Relaxed surfaces of Ag3Pt (Pm-3m)

Miller indices refer to the conventional cell with roughly a = 4.0 Å. A slab's termination, or an adsorbate's site, needn't be the most stable one. Unless it was free, the lattice is the bulk crystal's, which may come from another functional.

A (111) slab (21 Ag and 7 Pt atoms), relaxed in r2SCAN:
28
Lattice="5.7296 0 0 2.8648 4.962 0 0 0 28.4346" pbc="T T F"
Ag 4.304 2.485 7.174
Ag 7.156 2.485 7.174
Ag 5.73 4.955 7.174
Pt 0 0 7.305
Ag 1.444 0.834 9.545
Ag 4.285 0.834 9.545
Ag 2.865 3.294 9.545
Pt 5.73 3.308 9.541
Pt 2.865 1.654 11.881
Ag 5.73 1.655 11.876
Ag 4.298 4.135 11.876
Ag 7.161 4.135 11.876
Pt 0 0 14.217
Ag 2.865 0 14.217
Ag 1.432 2.481 14.217
Ag 4.297 2.481 14.217
Ag 1.433 0.827 16.558
Ag 4.296 0.827 16.558
Ag 2.865 3.307 16.558
Pt 5.73 3.308 16.554
Pt 2.865 1.654 18.894
Ag 5.73 1.668 18.89
Ag 4.309 4.128 18.89
Ag 7.15 4.128 18.89
Pt 0 0 21.129
Ag 2.865 0.007 21.261
Ag 1.439 2.477 21.261
Ag 4.291 2.477 21.261

A (221) slab (48 Ag and 16 Pt atoms), relaxed in r2SCAN:
64
Lattice="5.7296 0 0 0 17.1889 0 0 0 25.2039" pbc="T T F"
Ag 1.46 1.377 7.313
Ag 4.269 1.377 7.313
Ag 2.865 7.551 7.876
Ag 0 16.223 7.928
Pt 0 7.487 8.035
Pt 2.865 16.244 8.065
Ag 1.451 5.165 8.472
Ag 4.278 5.165 8.472
Ag 1.428 13.885 8.572
Ag 4.302 13.885 8.572
Ag 0 2.861 9.203
Pt 2.865 2.865 9.232
Ag 2.865 11.515 9.17
Pt 0 11.571 9.32
Ag 1.436 9.138 9.752
Ag 4.294 9.138 9.752
Ag 1.42 0.497 9.994
Ag 4.31 0.497 9.994
Pt 2.865 6.692 10.517
Ag 0 6.648 10.573
Pt 0 15.299 10.657
Ag 2.865 15.283 10.678
Ag 1.436 4.281 11.223
Ag 4.293 4.281 11.223
Ag 1.448 12.92 11.287
Ag 4.282 12.92 11.287
Pt 2.865 10.496 11.844
Ag 0 10.484 11.883
Pt 0 1.931 11.977
Ag 2.865 1.914 11.996
Ag 1.434 8.112 12.514
Ag 4.296 8.112 12.514
Ag 1.434 16.716 12.69
Ag 4.296 16.716 12.69
Pt 0 5.709 13.226
Ag 2.865 5.726 13.208
Ag 0 14.344 13.321
Pt 2.865 14.333 13.36
Ag 1.448 11.908 13.917
Ag 4.282 11.908 13.917
Ag 1.436 3.358 13.981
Ag 4.293 3.358 13.981
Pt 0 9.529 14.547
Ag 2.865 9.546 14.526
Ag 0 0.991 14.631
Pt 2.865 0.948 14.687
Ag 1.42 7.142 15.21
Ag 4.31 7.142 15.21
Ag 1.436 15.69 15.452
Ag 4.294 15.69 15.452
Pt 0 13.257 15.884
Ag 0 4.779 16.001
Pt 2.865 4.774 15.972
Ag 2.865 13.314 16.034
Ag 1.428 10.944 16.632
Ag 4.302 10.944 16.632
Ag 1.451 2.475 16.732
Ag 4.278 2.475 16.732
Pt 2.865 8.584 17.139
Pt 0 0.153 17.169
Ag 2.865 0.089 17.328
Ag 0 8.605 17.276
Ag 1.46 6.263 17.891
Ag 4.269 6.263 17.891

A (110) slab (30 Ag and 10 Pt atoms), relaxed in r2SCAN:
40
Lattice="5.7296 0 0 0 8.1029 0 0 0 28.7241" pbc="T T F"
Ag 2.865 0 7.318
Pt 0 0 7.469
Ag 1.45 2.084 8.615
Ag 4.28 2.084 8.615
Ag 1.45 6.019 8.615
Ag 4.28 6.019 8.615
Ag 0 4.051 10.029
Pt 2.865 4.051 10.03
Ag 0 0 10.144
Pt 2.865 0 10.098
Ag 1.435 2.044 11.495
Ag 4.295 2.044 11.495
Ag 1.435 6.059 11.495
Ag 4.295 6.059 11.495
Pt 0 0 12.937
Ag 2.865 0 12.924
Pt 0 4.051 12.932
Ag 2.865 4.051 12.934
Ag 1.432 2.026 14.362
Ag 4.297 2.026 14.362
Ag 1.432 6.077 14.362
Ag 4.297 6.077 14.362
Ag 0 0 15.79
Pt 2.865 0 15.792
Ag 0 4.051 15.8
Pt 2.865 4.051 15.787
Ag 1.43 2.008 17.229
Ag 4.3 2.008 17.229
Ag 1.43 6.095 17.229
Ag 4.3 6.095 17.229
Pt 0 4.051 18.627
Ag 2.865 4.051 18.58
Pt 0 0 18.694
Ag 2.865 0 18.695
Ag 1.415 1.968 20.109
Ag 4.314 1.968 20.109
Ag 1.415 6.135 20.109
Ag 4.314 6.135 20.109
Pt 2.865 4.051 21.255
Ag 0 4.051 21.406

A (100) slab (12 Ag and 4 Pt atoms), relaxed in r2SCAN with the first 8 atoms held:
16
Lattice="4.0515 0 0 0 4.0515 0 0 0 28.5801" pbc="T T F"
Ag 2.026 0 11.251
Ag 0 2.026 11.251
Pt 0 0 13.277
Ag 2.026 2.026 13.277
Ag 2.026 0 15.303
Ag 0 2.026 15.303
Pt 0 0 17.329
Ag 2.026 2.026 17.329
Ag 2.026 0 7.235
Ag 0 2.026 7.235
Pt 0 0 9.212
Ag 2.026 2.026 9.222
Ag 2.026 0 19.361
Ag 0 2.026 19.361
Pt 0 0 21.267
Ag 2.026 2.026 21.469
